Relaxed structures: amorphous Ta73Hf19Nb8 oxide

A learned potential made each cell by melting and quenching, and DFT then relaxed it at 0 K.

A cell of the glass, with its volume free (Hf6Nb2O72Ta22), relaxed in r2SCAN+rVV10:
102
Lattice="11.1229 0 0 0 11.1229 0 0 0 11.1229" pbc="T T T"
O 10.058 7.383 0.028
O 9.095 10.218 0.069
Ta 8.581 8.547 0.486
Ta 3.388 9.604 0.464
O 4.094 0.321 0.641
O 4.802 8.431 0.804
Hf 9.514 0.794 1.296
Ta 10.877 5.877 1.263
Ta 5.884 1.11 1.384
O 8.847 2.933 1.404
O 0.255 1.825 1.478
Ta 1.633 3.04 1.676
O 7.599 0.531 1.785
O 6.147 5.594 1.801
O 9.082 5.588 1.82
O 3.22 4.551 1.889
O 2.431 9.251 2.016
O 6.256 2.877 2.076
Ta 7.575 4.266 2.093
O 0.589 4.509 2.29
O 8.341 8.466 2.339
O 10.467 10.486 2.29
O 0.543 7.1 2.614
Ta 4.469 5.562 2.699
O 5.15 0.355 2.898
O 2.858 2.267 2.939
O 3.624 7.168 3.118
Ta 1.896 8.048 3.467
O 9.466 1.338 3.688
O 7.934 3.887 3.961
O 6.166 9.208 4.108
O 0.945 9.479 4.138
Ta 10.79 10.901 4.118
O 7.536 6.561 4.229
Ta 7.773 8.408 4.18
O 0.887 1.223 4.338
O 5.01 4.822 4.316
O 6.848 0.989 4.571
Ta 2.701 1.581 4.684
O 9.148 9.736 4.675
O 3.177 10.925 4.667
Nb 8.237 2.035 4.926
Hf 5.197 10.814 4.928
Hf 6.717 5.09 5.376
O 2.215 7.491 5.36
O 4.503 1.773 5.582
O 10.876 10.706 6.047
O 4.378 9.118 6.107
O 2.197 2.668 6.231
O 6.749 3.19 6.171
O 8.612 0.679 6.346
O 7.932 8.468 6.296
O 9.309 2.944 6.43
O 5.929 6.463 6.531
O 0.416 4.57 6.708
O 8.373 5.692 6.783
Ta 9.273 9.942 6.769
O 5.88 0.049 6.867
Ta 3.034 8.246 6.895
Ta 5.533 2.09 7.217
Nb 9.807 4.567 7.437
O 10.464 8.544 7.379
O 2.112 9.787 7.564
Ta 7.224 7.185 7.733
Ta 1.425 3.275 7.818
Hf 9.031 1.601 8.171
O 5.041 3.625 8.266
O 1.371 7.142 8.307
O 3.912 7.247 8.312
O 10.523 0.219 8.366
O 7.008 1.612 8.436
O 6.253 8.698 8.43
O 8.157 10.473 8.353
O 10.789 2.958 8.511
O 4.573 1.009 8.661
O 1.878 1.511 8.67
O 8.488 3.695 8.787
O 2.393 4.544 8.806
O 10.352 5.718 8.82
Ta 1.094 10.7 8.838
O 8.711 7.686 8.934
Ta 6.225 10.775 8.88
Ta 10.638 7.633 9.031
O 6.359 6.234 9.203
Ta 2.474 6.337 9.657
O 4.65 9.707 9.719
O 0.334 9.219 9.769
Hf 5.582 4.384 10.026
Ta 5.185 7.834 10.019
Hf 3.42 1.501 10.233
O 9.305 1.636 10.371
O 2.905 8.114 10.415
O 2.172 10.881 10.434
O 4.282 5.902 10.517
O 6.427 0.257 10.629
Ta 9.108 3.492 10.618
O 4.997 2.673 10.926
O 6.931 8.151 10.884
O 7.375 4.297 11.049
O 1.232 6.203 11.024
O 2.249 2.901 11.064
O 10.629 4.42 11.058

A cell of the glass, with its volume free (Hf5Nb3O70Ta21), relaxed in r2SCAN+rVV10:
99
Lattice="11.0082 0 0 0 11.0082 0 0 0 11.0082" pbc="T T T"
O 7.354 1.218 0.01
O 4.902 2.221 0.226
Ta 10.63 9.765 0.166
O 7.091 4.17 0.337
O 2.028 8.499 0.316
Ta 3.344 6.746 0.69
O 9.324 2.564 0.826
Ta 6.96 5.994 0.827
O 6.943 8.034 0.946
O 5.048 6.017 1.002
O 1.126 10.803 0.98
O 10.87 5.569 1.142
Ta 3.024 10.172 1.315
Ta 1.031 1.875 1.396
O 4.941 10.855 1.409
O 4.202 8.518 1.544
O 9.552 10.395 1.498
O 1.545 3.643 1.715
O 2.845 1.226 1.785
Hf 8.492 1.083 1.869
Nb 4.71 2.16 1.997
O 8.427 5.962 1.96
Ta 6.018 9.07 2.107
O 4.105 3.835 2.415
O 2.649 6.346 2.365
O 7.216 10.469 2.493
O 6.536 1.953 2.575
O 10.718 1.519 2.788
Ta 10.188 5.859 2.921
O 2.749 9.832 3.184
Ta 2.57 4.659 3.416
O 6.599 7.648 3.38
O 10.564 7.597 3.402
O 0.756 5.095 3.76
O 4.488 1.229 3.95
O 8.486 1.219 3.953
O 5.311 9.628 4.089
Hf 6.454 0.559 4.17
O 2.355 2.94 4.265
O 9.16 5.167 4.36
O 10.282 10.076 4.456
Ta 10.34 1.035 4.682
O 3.788 5.327 4.701
Ta 3.349 9.04 4.814
O 1.188 0.706 5.026
O 1.667 8.265 5.103
Ta 2.983 1.403 5.165
Ta 6.654 8.203 5.155
Ta 10.681 8.447 5.212
O 7.467 10.036 5.205
O 8.749 7.873 5.444
O 4.647 7.712 5.545
O 10.54 2.657 5.651
O 6.721 6.306 5.809
O 3.386 10.516 5.854
O 6.451 1.275 6.092
Hf 8.716 5.853 6.146
O 10.978 6.468 6.285
Ta 4.737 5.684 6.393
O 9.327 0.527 6.544
O 3.733 2.188 6.603
O 5.465 4.03 6.744
O 10.969 9.32 6.915
O 9.024 4.194 7.148
O 2.93 5.507 7.128
Nb 7.619 10.662 7.087
O 6.501 8.921 7.159
Ta 10.402 2.951 7.545
Ta 5.559 2.236 7.62
Nb 1.211 6.062 7.638
O 0.47 1.252 7.794
O 5.312 6.549 8.018
O 9.008 6.867 7.978
O 1.904 7.738 8.107
O 4.009 9.359 8.115
Ta 10.513 10.702 8.137
O 0.74 4.121 8.177
O 8.727 9.777 8.225
O 6.612 0.548 8.412
Ta 5.452 8.334 8.714
O 4.416 1.491 8.866
O 9.261 2.189 8.869
O 6.714 3.049 8.911
O 0.333 6.198 9.408
Ta 2.596 8.991 9.398
O 0.876 9.842 9.352
Ta 9.377 6.505 9.699
O 9.497 4.571 10.046
O 3.997 7.682 9.982
O 6.088 9.508 10.01
O 9.89 10.976 10.02
O 7.474 6.488 10.087
Hf 5.488 0.484 10.248
Ta 8.14 2.912 10.299
O 3.466 10.502 10.399
O 0.744 2.423 10.662
Hf 0.671 4.495 10.734
O 2.471 5.419 10.709
O 9.884 8.081 10.703

A cell of the glass, with its volume free (Hf6Nb2O72Ta22), relaxed in r2SCAN+rVV10:
102
Lattice="11.0755 0 0 0 11.0755 0 0 0 11.0755" pbc="T T T"
O 9.834 1.03 0.117
O 0.162 9.011 0.072
Ta 9.636 10.014 0.131
O 7.205 10.489 0.312
O 1.254 5.421 0.516
O 3.798 9.826 0.485
O 2.041 1.004 0.617
O 9.141 3.501 0.561
O 4.866 1.285 0.678
Ta 0.189 7.099 0.652
O 8.716 8.556 0.827
Hf 4.312 8.028 1.083
O 9.798 5.984 1.171
O 7.361 1.822 1.348
O 3.73 3.758 1.437
O 2.13 7.514 1.428
Ta 5.486 2.974 1.476
O 6.585 4.679 1.672
Nb 2.703 5.331 1.731
Ta 8.501 4.888 1.965
O 6.177 7.906 2.036
O 9.147 10.809 1.986
Ta 9.191 1.716 2.053
O 11.072 2.18 2.187
Hf 7.405 9.542 2.159
O 4.34 6.195 2.438
O 1.066 10.447 2.37
Nb 1.544 1.126 2.458
O 10.975 7.761 2.527
O 5.906 10.707 2.931
O 3.782 8.658 2.965
O 3.261 1.487 3.141
O 8.933 3.517 3.078
Hf 1.698 8.746 3.111
O 5.563 2.346 3.2
O 7.993 6.251 3.271
O 1.851 5.265 3.351
Ta 6.035 6.371 3.355
O 8.337 8.984 3.813
Ta 4.771 0.591 4.027
O 8.956 1.173 3.971
O 5.831 4.764 4.361
Ta 9.83 8.013 4.35
O 3.227 10.416 4.446
O 0.977 1.156 4.453
O 10.509 6.17 4.612
O 0.229 9.059 4.615
O 2.449 7.492 4.686
O 5.56 7.477 4.768
Ta 4.114 8.784 5.058
Ta 1.196 6.08 5.171
O 5.61 1.514 5.499
O 5.413 10.153 5.528
Ta 8.881 1.57 5.765
O 7.739 2.99 5.822
Ta 5.834 3.546 5.793
O 1.354 4.407 5.932
Ta 0.78 0.892 6.224
O 9.284 8.06 6.208
O 3.999 3.613 6.255
O 10.437 2.517 6.444
O 10.115 0.032 6.545
O 1.618 10.438 6.635
O 7.747 0.314 6.74
O 3.481 8.596 6.793
O 0.907 7.028 6.857
O 6.384 4.799 7.106
O 3.85 0.79 7.234
Hf 5.745 0.164 7.268
O 1.748 2.231 7.299
O 10.237 5.171 7.532
Hf 8.82 9.682 7.523
Ta 0.532 3.873 7.629
O 5.758 2.37 7.852
Ta 3.68 2.53 7.899
Hf 1.803 8.906 7.912
O 6.68 9.345 7.9
Ta 10.189 7.028 8.087
O 10.822 8.867 8.089
O 4.765 6.925 8.313
O 8.399 7.594 8.508
O 1.927 4.733 8.582
O 8.339 3.762 8.906
Ta 6.461 4.167 8.939
O 4.427 4.298 8.892
Ta 6.383 7.679 8.976
O 10.936 2.825 9.147
Ta 3.382 5.964 9.255
O 2.247 7.438 9.258
O 2.312 10.325 9.28
O 5.234 0.097 9.413
O 9.1 10.126 9.421
O 7.913 1.331 9.452
O 3.292 2.024 9.651
O 6.753 5.855 9.676
O 10.681 6.739 9.85
Ta 9.315 2.562 10.012
Ta 3.292 0.242 10.496
O 5.735 8.277 10.531
Ta 6.477 0.91 10.619
O 6.188 3.049 10.562
O 3.857 6.177 11.05

A cell of the glass, with its volume free (Hf5Nb3O70Ta21), relaxed in r2SCAN+rVV10:
99
Lattice="11.1684 0 0 0 11.1684 0 0 0 11.1684" pbc="T T T"
O 8.23 4.267 0.235
Ta 7.704 2.512 0.284
Ta 1.378 7.335 0.382
O 3.541 3.912 0.459
O 0.818 9.313 0.796
O 9.193 9.583 0.88
O 8.016 7.19 0.955
O 10.606 7.486 0.963
O 3.047 8.294 0.993
O 5.714 8.329 1.113
Ta 7.28 9.442 1.113
O 4.354 1.556 1.174
O 8.834 1.317 1.3
O 4.809 6.043 1.333
Ta 2.391 10.218 1.544
O 1.818 6.005 1.787
O 6.655 2.362 2.003
Ta 3.291 4.913 1.989
O 9.739 5.616 2.143
O 6.752 10.932 2.101
O 1.252 0.32 2.263
Ta 9.361 7.591 2.521
Hf 6.174 6.862 2.68
Ta 5.293 1.095 2.763
O 4.109 10.584 2.775
O 7.596 8.454 2.939
O 7.304 5.272 3.01
Ta 8.275 1.257 3.129
O 2.475 3.593 3.118
O 1.976 9.234 3.329
O 10.428 8.797 3.528
O 9.039 2.905 3.6
O 4.243 7.491 3.564
O 4.522 4.91 3.678
O 9.516 0.056 3.766
Ta 8.965 4.789 3.82
Hf 0.266 10.636 3.851
O 6.7 1.105 4.179
O 4.261 1.951 4.194
O 9.193 6.789 4.294
Ta 3.682 9.318 4.283
O 10.871 4.78 4.511
Ta 3.405 3.523 4.775
O 6.225 6.883 4.805
O 0.618 1.197 4.89
O 5.583 9.515 4.883
O 2.547 5.502 5.035
Ta 4.317 6.325 5.259
O 0.824 7.179 5.5
O 8.289 4.638 5.631
O 2.791 10.292 5.576
Hf 10.141 8.043 5.675
O 0.201 9.754 5.684
O 3.359 7.912 5.836
O 1.911 3.365 5.947
Ta 0.774 5.26 5.949
Ta 6.407 8.386 6.121
O 4.553 4.518 6.243
O 8.221 8.613 6.25
Nb 0.491 1.879 6.567
Hf 1.714 8.878 6.704
O 10.12 6.116 6.83
O 10.817 3.653 6.941
O 5.288 6.79 6.992
O 10.242 0.838 7.253
Nb 8.903 4.325 7.376
O 8.476 2.588 7.563
O 11.029 8.293 7.603
O 5.72 9.333 7.59
O 1.769 1.177 7.679
O 1.321 5.845 7.823
O 7.048 4.735 8.077
O 7.015 0.312 8.198
Ta 5.303 5.118 8.156
O 2.487 9.759 8.293
Nb 8.779 0.772 8.518
Ta 10.978 6.619 8.687
O 4.426 3.692 9.027
O 9.513 5.232 9.072
Ta 5.618 10.433 9.121
O 4.343 0.636 9.23
Ta 2.118 0.136 9.334
O 9.266 10.278 9.335
O 5.386 6.254 9.675
O 9.5 7.661 9.838
O 0.769 8.117 9.828
O 4.665 8.932 9.905
O 0.429 10.823 9.911
O 8.85 1.825 10.014
O 2.379 1.953 10.119
O 2.82 6.583 10.42
O 6.122 2.229 10.5
Ta 4.126 2.438 10.519
O 0.242 5.831 10.546
Ta 10.415 9.296 10.517
O 6.802 10.224 10.607
Ta 4.447 7.384 10.938
O 2.923 10.739 11.027
Hf 9.396 5.923 11.159

A cell of the glass, with its volume free (Hf6Nb2O72Ta22), relaxed in r2SCAN+rVV10:
102
Lattice="11.4885 0 0 0 11.4885 0 0 0 11.4885" pbc="T T T"
O 7.875 5.397 0.036
O 9.778 7.678 0.057
O 2.111 10.613 0.389
O 5.218 3.02 0.576
Hf 0.868 4.39 0.649
Ta 0.028 10.378 0.618
O 6.804 0.768 0.676
Ta 9.48 5.983 0.786
Nb 1.858 1.165 1.019
Ta 6.288 4.676 1.022
O 0.518 8.568 1.304
O 10.416 4.338 1.463
O 5.919 6.505 1.533
O 7.66 3.422 1.553
Ta 5.12 0.251 1.727
O 9.996 10.51 1.659
O 9.672 1.655 1.825
O 1.169 2.701 1.767
Ta 4.846 8.037 1.754
O 3.064 7.611 1.954
O 3.408 0.931 2.108
Ta 7.828 1.627 2.117
O 0.68 0.034 2.226
O 5.194 9.979 2.173
O 1.115 5.707 2.31
O 9.038 6.368 2.498
Ta 1.285 7.468 2.712
O 5.465 4.288 2.793
O 6.143 1.102 3.117
Nb 10.439 0.159 3.276
Hf 10.069 3.399 3.253
O 8.464 0.269 3.578
O 5.287 7.994 3.677
O 8.241 2.761 3.877
O 10.978 1.802 4.026
O 11.201 7.542 4.012
O 8.071 8.261 3.991
O 2.085 7.875 4.407
O 9.995 4.829 4.54
Hf 9.393 6.716 4.539
Ta 5.531 4.493 4.625
O 10.822 10.424 4.621
O 6.825 5.842 4.682
Ta 6.591 7.848 4.984
O 3.813 5.122 5.055
Hf 7.683 1.357 5.269
O 5.95 2.828 5.37
Ta 0.757 7.693 5.84
O 6.582 9.484 6.041
O 9.322 0.525 6.082
O 10.533 6.928 6.339
O 8.134 7.142 6.276
O 4.883 7.542 6.253
O 0.993 0.347 6.461
Ta 10.765 10.893 6.546
O 6.191 0.702 6.556
O 0.674 9.307 6.633
Ta 3.828 6.176 6.741
O 1.962 6.602 6.819
O 3.924 10.67 6.778
O 7.933 2.597 6.92
O 5.375 4.781 6.997
O 3.826 1.812 7.212
O 9.661 9.5 7.302
Ta 5.7 10.519 7.275
Hf 5.664 2.619 7.522
Ta 2.533 0.497 7.551
O 10.688 2.843 7.872
Ta 9.117 7.085 7.913
Ta 8.925 3.366 8.351
O 9.325 5.252 8.382
O 7.465 10.868 8.416
O 10.531 0.06 8.561
O 4.158 6.328 8.609
O 7.15 6.61 8.586
O 1.474 1.642 8.718
O 6.973 3.848 8.849
O 10.971 7.349 8.775
O 4.398 3.592 8.985
Ta 5.843 5.418 8.95
O 2.614 10.804 9.001
O 6.014 1.392 9.244
O 5.261 10.075 9.181
Ta 9.153 10.2 9.16
O 8.649 8.392 9.262
Ta 11.271 1.87 9.487
O 9.227 2.288 9.841
Ta 6.425 11.38 10.196
O 1.813 8.299 10.357
O 10.83 9.675 10.421
Ta 0.013 7.727 10.47
Hf 3.3 9.723 10.503
O 0.282 3.3 10.562
O 8.205 10.787 10.727
Ta 3.916 3.471 10.774
O 5.351 5.138 10.825
O 2.869 1.908 11.054
O 0.198 0.677 11.19
O 11.418 5.949 11.235
O 4.752 11.258 11.309
O 2.722 4.725 11.42
O 4.674 8.547 11.443
